Relaxed structures from a DFT study of an O vacancy near the interface of amorphous SiO2 on amorphous InGaZnO4

They can include metastable forms and reference structures, such as a clean host or a free molecule. Learned potentials proposed many of the starting structures, and made any amorphous part.

A periodic cell (Ga20In20O149Si35Zn20, charge +1, net moment 1 μB), relaxed in r2SCAN:
244
Lattice="11 0 0 0 11 0 0 0 26.3236" pbc="T T T"
Si 9.337 10.087 0.11
O 4.753 10.28 0.124
O 7.643 9.968 0.191
O 6.737 1.893 0.381
O 9.778 0.556 0.464
O 1.581 7.468 0.522
Zn 8.854 2.156 0.608
O 4.664 3.748 0.573
Zn 0.477 5.785 0.591
Ga 6.303 0.163 0.736
O 2.182 2.501 0.749
O 2.091 10.413 0.824
In 5.437 5.794 0.926
O 9.571 6.019 1.01
O 6.673 7.469 1.165
O 10.034 9.04 1.17
In 8.667 7.58 1.906
Ga 0.955 8.742 1.886
Zn 3.042 3.878 1.98
In 1.913 1.005 2.21
O 9.091 3.224 2.198
O 1.107 4.737 2.204
O 6.095 10.821 2.509
O 4.347 5.411 2.688
Zn 4.647 9.406 2.662
O 2.741 8.469 2.829
Ga 10.735 3.616 2.87
O 0.003 7.49 3.087
O 6.063 2.859 3.192
O 0.764 10.262 3.16
O 3.536 10.951 3.328
O 0.509 2.037 3.38
Zn 7.911 2.471 3.486
O 3.204 2.564 3.475
Zn 3.714 7.011 3.73
O 8.211 8.565 3.688
Ga 5.601 4.527 3.795
O 7.062 5.647 3.917
Zn 0.855 5.924 3.89
Zn 7.439 10.305 3.873
In 5.061 1.233 4.015
Ga 2.286 9.841 4.149
O 5.177 8.254 4.218
O 8.599 0.83 4.269
O 10.41 4.542 4.505
In 10.685 0.612 4.689
Zn 6.877 7.432 4.84
In 10.016 8.18 4.798
O 2.467 6.159 4.947
Ga 2.604 2.228 5.192
O 6.194 10.929 5.293
O 1.803 0.585 5.438
In 8.45 4.95 5.361
O 4.827 4.605 5.468
O 7.33 3.168 5.635
O 2.736 9.032 5.707
O 10.66 9.83 5.779
O 8.653 6.965 5.872
Zn 5.058 9.362 5.931
O 4.305 1.915 5.973
O 0.269 7.003 6.119
O 10.129 1.868 6.337
O 1.906 3.579 6.301
Zn 10.904 3.656 6.312
Ga 3.203 4.987 6.273
In 7.934 1.229 6.39
Ga 1.98 7.54 6.503
Ga 5.674 3.501 6.754
O 6.239 7.963 6.855
O 9.478 4.756 7.279
In 2.082 10.497 7.266
O 3.245 6.461 7.407
O 8.215 10.454 7.439
Ga 10.066 6.604 7.507
Zn 10.081 9.817 7.637
O 4.3 10.159 7.594
Ga 4.593 0.973 7.718
O 6.195 1.864 7.695
O 6.557 4.913 7.748
O 4.026 3.958 7.921
Ga 7.562 8.77 7.856
Zn 5.345 6.611 8.003
O 1.657 8.598 8.166
O 2.831 1.279 8.327
Zn 10.414 1.655 8.329
O 9.27 8.096 8.305
O 0.39 10.989 8.438
O 8.532 2.199 8.54
Ga 2.449 3.08 8.471
Ga 7.999 4.028 8.596
O 0.479 6.101 8.738
O 0.61 3.218 8.785
In 2.348 6.981 9.415
O 4.47 7.584 9.503
Ga 6.913 1.475 9.552
O 6.892 9.08 9.565
O 5.145 0.678 9.746
Ga 10.845 4.658 9.675
O 9.005 4.997 9.84
In 4.819 9.583 9.76
Zn 4.923 4.217 9.864
Zn 0.927 9.644 9.946
O 6.675 3.303 10.027
O 3.196 3.104 10.279
O 3.482 5.62 10.639
O 2.848 10.094 10.672
O 10.262 10.346 10.721
In 3.069 1.125 10.775
O 6.278 5.887 10.784
In 8.4 9.506 10.874
O 7.739 0.776 11.099
O 1.383 8.029 11.085
Ga 8.03 5.809 11.217
O 0.599 4.995 11.333
O 9.736 2.664 11.392
Ga 4.796 6.743 11.408
Ga 10.427 0.958 11.646
Zn 2.452 4.282 11.611
O 8.989 7.303 11.665
O 1.19 1.52 11.828
In 7.704 2.931 11.947
O 4.746 8.539 12.027
In 0.137 6.916 12.332
Zn 10.758 3.805 12.636
O 5.685 2.733 12.663
In 2.683 9.031 12.678
O 3.576 1.042 12.841
O 7.543 9.419 12.767
O 4.468 5.883 13.199
O 9.882 0.09 13.27
Zn 7.86 0.321 13.273
O 5.917 0.136 13.547
Si 5.003 1.467 13.512
O 2.439 4.322 13.529
O 2.064 7.057 13.505
Ga 5.75 9.205 13.518
O 10.192 5.488 13.604
Zn 8.512 7.934 13.593
O 10.409 8.449 13.621
O 1.321 10.293 13.765
In 1.742 1.52 13.91
Si 2.989 5.81 13.943
O 8.207 2.154 13.955
O 10.867 2.606 14.114
Si 10.753 9.954 14.075
In 5.147 4.09 14.369
O 6.621 7.801 14.457
O 4.046 9.294 14.47
O 4.681 2.186 14.909
Si 9.462 2.539 14.94
O 6.606 5.163 15.124
Si 9.77 5.454 15.169
O 8.669 6.664 15.385
O 9.147 4.019 15.528
O 3.426 5.728 15.533
Si 7.001 6.637 15.529
O 10.283 10.063 15.623
O 1.97 1.897 15.857
O 0.05 5.704 16.11
Si 4.06 9.695 16.064
O 9.651 1.547 16.191
O 5.378 10.598 16.271
Si 9.46 0.011 16.644
O 2.75 10.488 16.554
O 7.869 10.73 16.573
O 4.488 3.863 16.927
O 6.563 7.056 17.019
O 4.269 8.399 16.99
Si 2.431 1.007 17.091
Si 3.519 5.16 17.068
Si 6.482 0.217 17.256
O 6.3 1.832 17.322
O 2.037 4.845 17.615
Si 0.536 5.477 17.627
Si 4.961 2.594 17.85
O 3.745 1.547 17.891
Si 5.235 7.447 17.862
O 4.303 6.14 18.083
O 9.984 10.742 18.138
O 1.285 0.982 18.226
O 0.576 6.958 18.279
O 10.537 4.525 18.47
O 6.369 10.648 18.768
Si 10.932 0.706 19.034
O 5.775 8.122 19.235
O 10.055 2.046 19.282
O 5.319 3.174 19.32
O 2.58 8.08 19.607
Si 1.131 7.363 19.73
Si 10.326 3.556 19.756
Si 5.833 9.626 19.891
O 4.3 9.937 20.318
O 0.297 0.022 20.44
O 3.127 4.045 20.433
O 0.137 8.392 20.481
Si 4.712 3.873 20.632
O 1.304 6.02 20.6
O 0.663 3.499 20.652
O 9.117 4.101 20.709
O 5.299 5.371 20.851
Si 3.307 8.797 20.873
Si 1.765 4.564 21.101
Si 0.591 9.713 21.321
O 6.684 9.75 21.252
O 4.058 7.64 21.739
O 2.155 9.539 21.725
O 5.002 2.992 21.954
Si 5.026 6.391 22.077
Si 8.837 3.948 22.296
O 6.481 6.949 22.457
O 7.561 3.003 22.551
O 1.915 4.675 22.7
O 10.802 9.83 22.702
Si 6.724 10.348 22.78
O 6.051 0.818 22.863
O 8.904 8.027 22.856
Si 6.111 2.417 22.976
O 10.181 3.412 23.015
O 8.546 5.391 23.043
O 8.305 10.588 23.094
Si 7.864 6.867 23.242
O 4.374 5.524 23.311
Si 9.421 9.474 23.411
Si 2.926 5.034 23.895
O 6.061 9.363 23.857
O 5.757 2.886 24.495
Si 10.591 3.423 24.589
O 2.384 6.333 24.717
O 0.754 2.33 24.843
O 2.981 3.68 24.802
O 7.603 6.921 24.854
O 9.703 9.44 24.994
O 2.858 9.072 25.09
O 3.011 0.906 25.159
O 10.93 4.913 25.186
O 9.153 3.16 25.335
Si 2.263 2.354 25.45
In 8.732 5.259 25.643
Si 2.778 7.555 25.708
In 6.209 8.446 25.651
Si 3.162 10.455 25.921
Si 5.955 3.208 26.068
O 4.333 7.262 26.186
O 6.892 4.543 26.292

A periodic cell (Ga20In20O149Si35Zn20, charge +2), relaxed in r2SCAN:
244
Lattice="11 0 0 0 11 0 0 0 26.3236" pbc="T T T"
Si 9.335 10.084 0.091
O 4.762 10.29 0.09
O 7.642 9.966 0.203
O 9.799 0.549 0.429
O 6.748 1.897 0.424
Zn 8.891 2.15 0.52
Zn 0.472 5.8 0.549
O 1.576 7.485 0.507
O 4.664 3.741 0.583
Ga 6.299 0.158 0.742
O 2.176 2.512 0.738
O 2.11 10.411 0.841
In 5.411 5.794 0.912
O 9.565 6.056 0.948
O 6.612 7.492 1.154
O 10.037 9.05 1.161
In 8.619 7.595 1.821
Ga 0.946 8.744 1.857
Zn 3.043 3.88 1.977
O 9.134 3.297 2.063
In 1.94 1.014 2.205
O 1.13 4.767 2.17
O 6.078 10.809 2.521
O 4.351 5.414 2.707
Zn 4.672 9.38 2.7
Ga 10.759 3.639 2.807
O 2.793 8.454 2.823
O 0.037 7.502 3.069
O 6.039 2.859 3.216
O 0.746 10.225 3.189
O 0.487 2.033 3.309
Zn 7.896 2.53 3.253
O 3.543 10.947 3.366
O 3.178 2.553 3.479
O 8.179 8.573 3.597
Ga 5.603 4.532 3.819
Zn 3.723 6.997 3.766
Zn 7.523 10.35 3.81
O 7.074 5.63 3.901
Zn 0.877 5.941 3.864
In 5.079 1.217 4.048
O 8.563 0.967 4.142
Ga 2.296 9.807 4.119
O 5.189 8.248 4.31
O 10.441 4.543 4.455
In 10.633 0.656 4.626
In 9.995 8.247 4.709
Zn 6.924 7.433 4.785
O 2.462 6.14 4.985
Ga 2.565 2.178 5.186
In 8.494 4.936 5.338
O 6.328 10.941 5.318
O 1.677 0.574 5.453
O 4.836 4.591 5.502
O 7.312 3.242 5.701
O 2.651 9.055 5.711
O 9.955 10.012 5.716
O 8.667 6.965 5.785
O 4.232 1.79 5.958
Zn 5.178 9.382 5.971
O 0.281 7.204 6.062
In 7.924 1.246 6.3
O 10.067 1.89 6.305
O 1.897 3.541 6.317
Zn 10.903 3.673 6.279
Ga 3.201 4.953 6.295
Ga 2.013 7.542 6.525
Ga 5.731 3.568 6.81
O 6.304 8.03 6.986
O 9.592 4.832 7.238
In 2.1 10.511 7.273
O 3.274 6.455 7.422
Ga 10.081 6.669 7.38
O 6.184 1.888 7.641
Zn 9.968 9.952 7.635
O 4.291 10.136 7.556
Ga 4.599 0.954 7.716
O 4.007 3.926 7.916
O 6.498 4.938 7.928
Zn 5.318 6.634 7.979
O 7.921 10.668 7.981
Ga 7.579 8.795 8.053
O 9.333 8.176 8.193
O 1.728 8.627 8.217
Zn 10.429 1.724 8.296
O 0.353 0.013 8.376
O 2.833 1.259 8.374
Ga 2.425 3.069 8.462
O 8.574 2.297 8.552
O 0.503 6.191 8.666
O 0.594 3.268 8.82
Ga 7.868 4.008 8.846
Ga 7.085 1.203 9.283
In 2.37 6.971 9.44
O 4.518 7.561 9.54
O 5.24 0.531 9.65
Ga 10.761 4.787 9.556
O 8.903 5.222 9.814
In 4.738 9.541 9.784
Zn 4.925 4.11 9.889
O 7.209 8.44 9.879
Zn 0.912 9.616 9.92
O 6.646 3.133 10.08
O 3.192 3.077 10.279
O 3.495 5.583 10.641
Ga 7.88 6.666 10.552
O 2.826 10.094 10.684
In 2.975 1.118 10.78
O 10.365 10.421 10.786
O 7.697 0.575 10.933
O 6.362 5.821 11.027
O 1.4 8.016 11.101
In 8.493 9.63 11.146
O 0.499 5.008 11.262
O 9.57 2.616 11.477
Zn 2.341 4.267 11.544
Ga 4.81 6.655 11.486
O 9.07 7.482 11.673
Ga 10.456 0.992 11.771
O 1.171 1.672 11.867
In 7.556 2.455 11.924
O 4.733 8.487 12.047
In 0.128 6.914 12.335
Zn 10.624 3.845 12.581
O 5.656 2.68 12.725
In 2.656 9.009 12.709
O 3.535 0.989 12.82
O 7.587 9.438 13.039
O 4.41 5.73 13.213
O 9.834 0.051 13.333
Si 4.933 1.411 13.531
O 2.302 4.231 13.485
O 2.049 6.975 13.498
O 5.885 0.112 13.585
O 10.114 5.509 13.585
Ga 5.725 9.141 13.55
Zn 8.543 7.856 13.661
O 10.457 8.431 13.696
O 1.327 10.34 13.737
In 1.783 1.71 13.942
Si 2.92 5.689 13.934
Zn 7.843 0.155 14.018
O 8.149 2.092 14.061
O 10.806 2.629 14.071
Si 10.792 9.952 14.109
In 5.153 4.037 14.437
O 6.506 7.64 14.402
O 4.013 9.244 14.476
O 4.526 2.151 14.898
Si 9.448 2.556 14.962
O 6.604 5.067 15.241
Si 9.746 5.463 15.165
O 8.623 6.662 15.385
O 9.127 4.032 15.538
O 3.376 5.585 15.516
Si 6.948 6.579 15.538
O 10.339 10.085 15.672
O 1.872 1.899 15.925
O 0.033 5.72 16.09
Si 4.019 9.655 16.067
O 9.699 1.581 16.22
O 5.371 10.527 16.245
O 7.862 10.811 16.351
O 2.724 10.479 16.526
Si 9.477 0.043 16.641
O 4.439 3.79 16.967
O 6.526 7.068 17.008
O 4.214 8.373 17.008
Si 2.366 0.967 17.119
Si 3.474 5.091 17.079
Si 6.478 0.175 17.2
O 6.237 1.774 17.317
O 1.986 4.809 17.624
Si 0.504 5.487 17.617
O 3.683 1.49 17.933
Si 4.908 2.528 17.896
Si 5.193 7.415 17.863
O 4.271 6.096 18.054
O 1.209 0.855 18.238
O 9.829 10.766 18.174
O 0.587 6.969 18.256
O 10.473 4.561 18.449
O 6.494 10.53 18.677
Si 10.844 0.696 19.062
O 5.752 8.071 19.236
O 10.024 2.075 19.262
O 5.304 3.104 19.354
O 2.603 8.113 19.555
Si 10.282 3.588 19.736
Si 1.168 7.373 19.7
Si 5.876 9.589 19.848
O 4.346 9.964 20.239
O 3.103 3.965 20.434
O 0.167 0.021 20.479
O 0.17 8.387 20.464
O 0.625 3.537 20.617
Si 4.69 3.844 20.649
O 1.379 6.03 20.558
O 9.076 4.125 20.695
O 5.233 5.365 20.819
Si 3.33 8.846 20.813
Si 1.759 4.558 21.08
O 6.715 9.743 21.209
Si 0.591 9.712 21.314
O 2.179 9.62 21.642
O 4.064 7.688 21.699
O 5 3.004 21.991
Si 4.997 6.408 22.037
Si 8.825 3.955 22.286
O 6.47 6.929 22.407
O 7.564 2.998 22.553
O 1.893 4.674 22.681
O 10.848 9.753 22.727
Si 6.759 10.343 22.74
O 6.075 0.808 22.832
O 8.889 8.009 22.84
Si 6.12 2.405 22.985
O 10.193 3.43 22.97
O 8.344 10.58 23.041
O 8.527 5.385 23.059
Si 7.833 6.865 23.227
O 4.341 5.56 23.282
Si 9.432 9.446 23.393
O 6.101 9.354 23.815
Si 2.903 5.051 23.873
O 5.773 2.846 24.516
Si 10.594 3.433 24.545
O 2.348 6.349 24.693
O 0.753 2.341 24.821
O 2.976 3.702 24.793
O 7.556 6.92 24.837
O 9.674 9.414 24.983
O 2.848 9.088 25.079
O 3.002 0.917 25.16
O 10.923 4.915 25.163
O 9.139 3.163 25.26
Si 2.259 2.371 25.438
In 8.717 5.254 25.6
In 6.175 8.455 25.621
Si 2.763 7.565 25.682
Si 3.162 10.465 25.914
Si 5.96 3.201 26.083
O 4.316 7.254 26.15
O 6.888 4.543 26.299

A periodic cell (Ga20In20O149Si35Zn20, charge +1, net moment 1 μB), relaxed in r2SCAN:
244
Lattice="11 0 0 0 11 0 0 0 26.3236" pbc="T T T"
O 4.782 10.308 0.044
Si 9.333 10.086 0.123
O 7.642 9.984 0.197
O 6.74 1.908 0.387
O 9.793 0.552 0.469
O 1.56 7.493 0.514
Zn 8.86 2.152 0.57
O 4.66 3.757 0.561
Zn 0.467 5.796 0.575
Ga 6.297 0.175 0.733
O 2.175 2.525 0.724
O 2.146 10.452 0.81
In 5.412 5.811 0.923
O 9.563 6.021 1.002
O 6.656 7.48 1.156
O 10.01 9.032 1.189
In 8.639 7.563 1.919
Ga 0.916 8.717 1.913
Zn 3.027 3.886 1.968
In 1.918 1.014 2.19
O 9.074 3.217 2.169
O 1.081 4.74 2.193
O 6.056 10.811 2.5
O 4.309 5.42 2.687
Zn 4.604 9.394 2.681
O 2.691 8.46 2.848
Ga 10.708 3.615 2.853
O 10.964 7.472 3.111
O 0.748 10.274 3.122
O 6.031 2.867 3.183
O 0.503 2.046 3.372
Zn 7.878 2.458 3.436
O 3.514 10.938 3.356
O 3.18 2.556 3.46
O 8.168 8.525 3.717
Ga 5.563 4.532 3.794
Zn 3.66 7.006 3.757
O 7.031 5.649 3.936
Zn 0.828 5.896 3.872
Zn 7.405 10.274 3.852
In 5.04 1.232 4.008
O 8.562 0.815 4.227
O 5.132 8.249 4.234
Ga 2.239 9.846 4.169
O 10.371 4.514 4.51
In 10.645 0.593 4.613
In 9.962 8.123 4.83
Zn 6.823 7.416 4.873
O 2.399 6.15 4.976
Ga 2.555 2.205 5.17
O 6.19 10.929 5.298
O 1.757 0.56 5.429
In 8.406 4.919 5.368
O 4.789 4.617 5.473
O 7.277 3.14 5.641
O 2.677 9.001 5.719
O 10.675 9.802 5.712
Zn 5.028 9.355 5.939
O 4.262 1.905 5.953
O 8.615 6.939 5.952
O 0.189 7.008 6.214
O 1.843 3.539 6.304
Zn 10.831 3.557 6.284
Ga 3.145 4.956 6.273
In 7.86 1.167 6.357
O 10.065 1.745 6.363
Ga 1.917 7.523 6.545
Ga 5.648 3.492 6.74
O 6.155 7.929 6.87
O 9.424 4.651 7.291
In 2.054 10.468 7.269
O 3.181 6.418 7.437
O 8.187 10.244 7.353
Ga 9.969 6.484 7.535
Zn 10.043 10.105 7.477
O 4.271 10.155 7.591
Ga 4.514 0.976 7.691
O 6.149 1.819 7.676
O 6.504 4.863 7.815
O 3.98 3.912 7.893
Zn 5.253 6.569 7.981
Ga 7.464 8.651 7.952
O 1.631 8.589 8.205
O 2.759 1.265 8.304
Zn 10.364 1.681 8.4
Ga 2.385 3.061 8.452
O 0.362 10.992 8.463
O 8.47 2.157 8.552
Ga 7.97 3.994 8.666
O 8.737 7.429 8.653
O 0.559 3.204 8.831
O 0.411 6.118 8.797
In 2.349 6.966 9.449
Ga 6.801 1.485 9.497
O 4.461 7.606 9.498
O 5.039 0.714 9.736
Ga 10.834 4.655 9.73
O 6.884 9.152 9.657
Zn 4.878 4.172 9.799
In 4.784 9.608 9.781
O 8.99 4.907 9.964
Zn 0.888 9.645 9.971
O 6.628 3.298 10.089
O 3.138 3.104 10.257
Ga 8.184 6.585 10.311
O 3.613 5.591 10.629
O 2.806 10.114 10.695
In 3.038 1.141 10.79
O 6.52 6.091 10.807
O 10.283 10.455 10.796
O 7.602 0.763 11.011
In 8.353 9.753 11.009
O 1.399 8.028 11.092
O 0.638 5.003 11.369
Ga 4.931 6.771 11.361
O 9.674 2.648 11.513
Zn 2.501 4.311 11.618
O 9.101 7.552 11.569
Ga 10.482 0.992 11.798
O 1.212 1.614 11.92
In 7.651 2.68 11.953
O 4.784 8.587 12.011
In 0.139 6.953 12.34
O 5.705 2.742 12.731
Zn 10.752 3.844 12.657
In 2.707 9.044 12.675
O 3.601 1.013 12.845
O 7.598 9.506 12.941
O 4.53 5.94 13.179
O 9.893 0.091 13.394
O 2.548 4.344 13.542
O 2.091 7.075 13.509
Zn 8.518 7.886 13.524
Ga 5.765 9.208 13.527
O 5.941 0.167 13.646
Si 4.996 1.468 13.553
O 10.136 5.528 13.581
O 10.432 8.437 13.708
O 1.35 10.306 13.788
Zn 7.902 0.238 13.88
Si 3.059 5.858 13.928
In 1.804 1.559 13.975
O 8.232 2.165 14.054
O 10.902 2.657 14.143
Si 10.8 9.939 14.148
In 5.119 4.112 14.39
O 6.599 7.737 14.395
O 4.066 9.288 14.482
O 4.594 2.206 14.918
Si 9.516 2.591 14.994
O 6.628 5.123 15.147
Si 9.776 5.505 15.165
O 8.66 6.691 15.383
O 3.498 5.756 15.527
Si 6.994 6.62 15.502
O 9.191 4.066 15.573
O 10.366 10.08 15.713
O 1.917 1.9 15.937
O 0.069 5.782 16.081
Si 4.072 9.689 16.072
O 9.737 1.592 16.239
O 5.402 10.577 16.285
O 7.897 10.832 16.419
O 2.771 10.498 16.552
Si 9.506 0.057 16.668
O 4.471 3.86 16.945
O 6.559 7.076 16.983
O 4.263 8.404 17.012
Si 2.42 0.989 17.14
Si 3.538 5.184 17.066
Si 6.515 0.232 17.225
O 6.283 1.836 17.315
O 2.042 4.897 17.585
Si 0.548 5.545 17.601
O 3.733 1.546 17.932
Si 4.949 2.595 17.869
Si 5.254 7.455 17.86
O 4.33 6.144 18.095
O 9.893 10.79 18.199
O 1.278 0.881 18.277
O 0.604 7.022 18.257
O 10.543 4.598 18.447
O 6.508 10.62 18.721
Si 10.899 0.728 19.078
O 5.824 8.127 19.222
O 10.08 2.112 19.257
O 5.336 3.177 19.329
O 2.623 8.15 19.565
Si 10.334 3.625 19.732
Si 1.182 7.419 19.702
Si 5.913 9.636 19.861
O 4.377 9.982 20.259
O 3.138 4.038 20.423
O 0.208 0.069 20.509
O 0.191 8.437 20.471
O 0.666 3.569 20.629
Si 4.723 3.887 20.636
O 1.38 6.072 20.557
O 9.12 4.153 20.686
O 5.288 5.394 20.841
Si 3.356 8.869 20.826
Si 1.789 4.609 21.079
O 6.748 9.773 21.226
Si 0.62 9.751 21.335
O 4.085 7.702 21.702
O 2.208 9.643 21.661
O 5.013 3.012 21.961
Si 5.03 6.434 22.055
Si 8.844 3.984 22.276
O 6.495 6.973 22.425
O 7.573 3.034 22.524
O 1.921 4.726 22.678
O 10.877 9.784 22.748
O 6.104 0.834 22.84
Si 6.79 10.368 22.759
O 8.922 8.041 22.854
Si 6.134 2.433 22.969
O 10.189 3.442 22.988
O 8.549 5.416 23.034
O 8.375 10.61 23.061
Si 7.866 6.893 23.234
O 4.369 5.584 23.296
Si 9.462 9.476 23.419
O 6.135 9.374 23.829
Si 2.925 5.079 23.882
O 5.78 2.893 24.49
Si 10.592 3.447 24.564
O 2.372 6.367 24.709
O 0.76 2.36 24.813
O 2.983 3.718 24.779
O 7.59 6.936 24.841
O 9.702 9.438 25.007
O 3.021 0.943 25.121
O 2.849 9.101 25.069
O 10.923 4.937 25.167
O 9.154 3.172 25.307
Si 2.269 2.386 25.425
In 8.721 5.272 25.631
In 6.203 8.471 25.642
Si 2.762 7.59 25.704
Si 3.179 10.491 25.886
Si 5.958 3.222 26.067
O 4.316 7.293 26.186
O 6.886 4.561 26.292

A periodic cell (Ga20In20O149Si35Zn20, charge +1, net moment 1 μB), relaxed in r2SCAN:
244
Lattice="11 0 0 0 11 0 0 0 26.3236" pbc="T T T"
Si 9.333 10.088 0.099
O 4.776 10.312 0.065
O 7.641 9.982 0.196
O 9.798 0.559 0.41
O 6.751 1.909 0.42
O 1.572 7.499 0.511
Zn 8.888 2.159 0.553
O 4.662 3.753 0.582
Zn 0.477 5.805 0.564
Ga 6.3 0.172 0.748
O 2.178 2.528 0.738
O 2.13 10.439 0.839
In 5.412 5.808 0.928
O 9.573 6.06 0.959
O 6.633 7.492 1.153
O 10.027 9.059 1.174
In 8.634 7.587 1.863
Ga 0.941 8.738 1.889
Zn 3.033 3.894 1.992
O 9.114 3.306 2.092
In 1.946 1.026 2.211
O 1.121 4.774 2.18
O 6.078 10.81 2.52
O 4.336 5.421 2.707
Zn 4.667 9.385 2.721
Ga 10.749 3.644 2.821
O 2.765 8.461 2.836
O 0.009 7.497 3.081
O 6.026 2.867 3.199
O 0.744 10.233 3.187
O 0.474 2.032 3.298
Zn 7.889 2.543 3.316
O 3.546 10.95 3.37
O 3.166 2.555 3.481
O 8.171 8.567 3.627
Ga 5.595 4.538 3.815
Zn 3.708 7.005 3.775
Zn 7.514 10.346 3.818
O 7.064 5.642 3.904
Zn 0.862 5.943 3.89
O 8.566 0.952 4.149
In 5.083 1.224 4.055
Ga 2.288 9.829 4.139
O 5.175 8.248 4.307
O 10.437 4.545 4.471
In 10.634 0.654 4.628
In 9.986 8.242 4.745
Zn 6.909 7.433 4.822
O 2.459 6.138 4.99
Ga 2.565 2.182 5.196
In 8.482 4.934 5.344
O 6.319 10.937 5.32
O 1.687 0.566 5.445
O 4.829 4.584 5.498
O 7.314 3.219 5.67
O 2.649 9.052 5.72
O 9.985 10.01 5.739
O 8.665 6.954 5.812
O 4.234 1.797 5.962
Zn 5.166 9.386 5.974
O 0.278 7.173 6.077
In 7.934 1.228 6.315
O 10.081 1.886 6.308
O 1.894 3.543 6.325
Zn 10.897 3.672 6.295
Ga 3.2 4.953 6.301
Ga 2.007 7.54 6.539
Ga 5.732 3.558 6.801
O 6.302 8.022 6.965
O 9.555 4.809 7.264
In 2.099 10.509 7.283
O 3.276 6.454 7.428
Ga 10.075 6.652 7.405
O 6.189 1.882 7.636
O 4.295 10.138 7.57
Ga 4.598 0.958 7.724
Zn 9.962 9.951 7.661
O 4.018 3.926 7.922
O 6.524 4.941 7.884
Zn 5.323 6.626 7.973
Ga 7.573 8.781 8.047
O 7.924 10.654 7.992
O 9.331 8.166 8.21
O 1.732 8.618 8.226
Zn 10.441 1.718 8.303
O 0.359 0.006 8.394
O 2.833 1.263 8.376
O 8.583 2.285 8.541
Ga 2.43 3.073 8.475
O 0.501 6.175 8.68
O 0.598 3.264 8.836
Ga 7.917 4.027 8.784
Ga 7.08 1.229 9.292
In 2.377 6.96 9.449
O 4.534 7.552 9.548
Ga 10.774 4.775 9.592
O 5.234 0.554 9.666
O 8.916 5.209 9.838
In 4.755 9.544 9.788
Zn 4.935 4.108 9.887
O 7.201 8.428 9.878
Zn 0.928 9.617 9.931
O 6.67 3.159 10.049
O 3.202 3.079 10.29
Ga 7.892 6.658 10.558
O 3.514 5.581 10.657
O 2.841 10.095 10.703
In 3.01 1.119 10.793
O 10.376 10.415 10.803
O 7.713 0.603 10.942
O 6.387 5.817 11.086
O 1.412 8.015 11.11
In 8.489 9.636 11.106
O 0.524 5.015 11.289
O 9.608 2.631 11.479
Ga 4.828 6.669 11.475
Zn 2.365 4.269 11.563
O 9.083 7.486 11.677
Ga 10.473 0.995 11.763
O 1.189 1.667 11.882
In 7.585 2.513 11.89
O 4.747 8.496 12.059
In 0.132 6.925 12.342
Zn 10.653 3.852 12.601
O 5.679 2.695 12.704
In 2.667 9.008 12.713
O 3.555 1.021 12.849
O 7.595 9.454 13.012
O 4.418 5.759 13.235
O 9.861 0.075 13.35
Si 4.963 1.437 13.542
O 2.323 4.242 13.506
O 2.049 6.986 13.519
Ga 5.741 9.159 13.549
O 5.9 0.128 13.6
O 10.118 5.517 13.599
Zn 8.547 7.872 13.647
O 10.46 8.443 13.711
O 1.343 10.343 13.762
Zn 7.868 0.19 13.935
In 1.787 1.704 13.949
Si 2.927 5.704 13.955
O 8.165 2.122 14.052
O 10.825 2.651 14.102
Si 10.803 9.962 14.122
In 5.2 4.074 14.383
O 6.54 7.672 14.421
O 4.032 9.254 14.49
O 4.6 2.195 14.912
Si 9.455 2.572 14.971
Si 9.754 5.473 15.177
O 6.594 5.101 15.292
O 8.642 6.676 15.408
O 3.372 5.616 15.541
O 9.13 4.045 15.557
Si 6.97 6.61 15.562
O 10.349 10.096 15.686
O 1.915 1.913 15.931
O 0.047 5.723 16.099
Si 4.033 9.669 16.076
O 9.697 1.591 16.229
O 5.373 10.553 16.264
O 7.87 10.812 16.388
O 2.732 10.483 16.541
Si 9.48 0.052 16.65
O 4.436 3.8 16.994
O 6.552 7.112 17.031
O 4.227 8.392 17.026
Si 2.389 0.977 17.127
Si 3.487 5.108 17.09
Si 6.488 0.191 17.216
O 6.257 1.791 17.339
Si 0.516 5.501 17.626
O 2.001 4.835 17.652
O 3.705 1.489 17.948
Si 4.921 2.54 17.906
Si 5.208 7.434 17.876
O 4.295 6.111 18.065
O 1.228 0.878 18.246
O 9.852 10.778 18.183
O 0.584 6.988 18.262
O 10.485 4.576 18.462
O 6.489 10.549 18.697
Si 10.863 0.709 19.065
O 10.04 2.087 19.27
O 5.754 8.086 19.259
O 5.314 3.11 19.371
O 2.604 8.131 19.563
Si 10.293 3.6 19.745
Si 1.168 7.39 19.704
Si 5.878 9.606 19.864
O 4.348 9.976 20.264
O 3.11 3.982 20.441
O 0.188 0.036 20.485
O 0.171 8.402 20.471
O 0.632 3.552 20.632
O 1.38 6.045 20.559
Si 4.696 3.851 20.659
O 9.081 4.129 20.7
O 5.243 5.37 20.832
Si 3.333 8.853 20.826
Si 1.766 4.577 21.086
O 6.722 9.76 21.222
Si 0.595 9.725 21.324
O 4.063 7.689 21.705
O 2.181 9.622 21.659
O 4.995 3.008 22
Si 5.005 6.416 22.047
Si 8.826 3.963 22.291
O 6.477 6.944 22.407
O 7.561 3.009 22.552
O 1.9 4.702 22.686
O 10.848 9.771 22.733
O 6.079 0.817 22.846
O 8.895 8.022 22.839
Si 6.764 10.352 22.755
Si 6.12 2.415 22.995
O 10.188 3.435 22.982
O 8.53 5.398 23.049
O 8.348 10.592 23.057
Si 7.84 6.876 23.23
O 4.35 5.571 23.292
Si 9.435 9.455 23.405
O 6.108 9.354 23.82
Si 2.908 5.071 23.883
O 5.773 2.862 24.52
Si 10.594 3.445 24.558
O 2.356 6.371 24.697
O 0.758 2.356 24.819
O 2.977 3.719 24.793
O 7.564 6.929 24.837
O 9.679 9.41 24.992
O 3.008 0.936 25.148
O 2.85 9.105 25.082
O 10.927 4.93 25.163
O 9.145 3.173 25.283
Si 2.263 2.386 25.441
In 8.718 5.266 25.619
In 6.184 8.468 25.637
Si 2.764 7.586 25.695
Si 3.172 10.487 25.911
Si 5.961 3.214 26.09
O 4.316 7.274 26.163
O 6.886 4.557 26.299
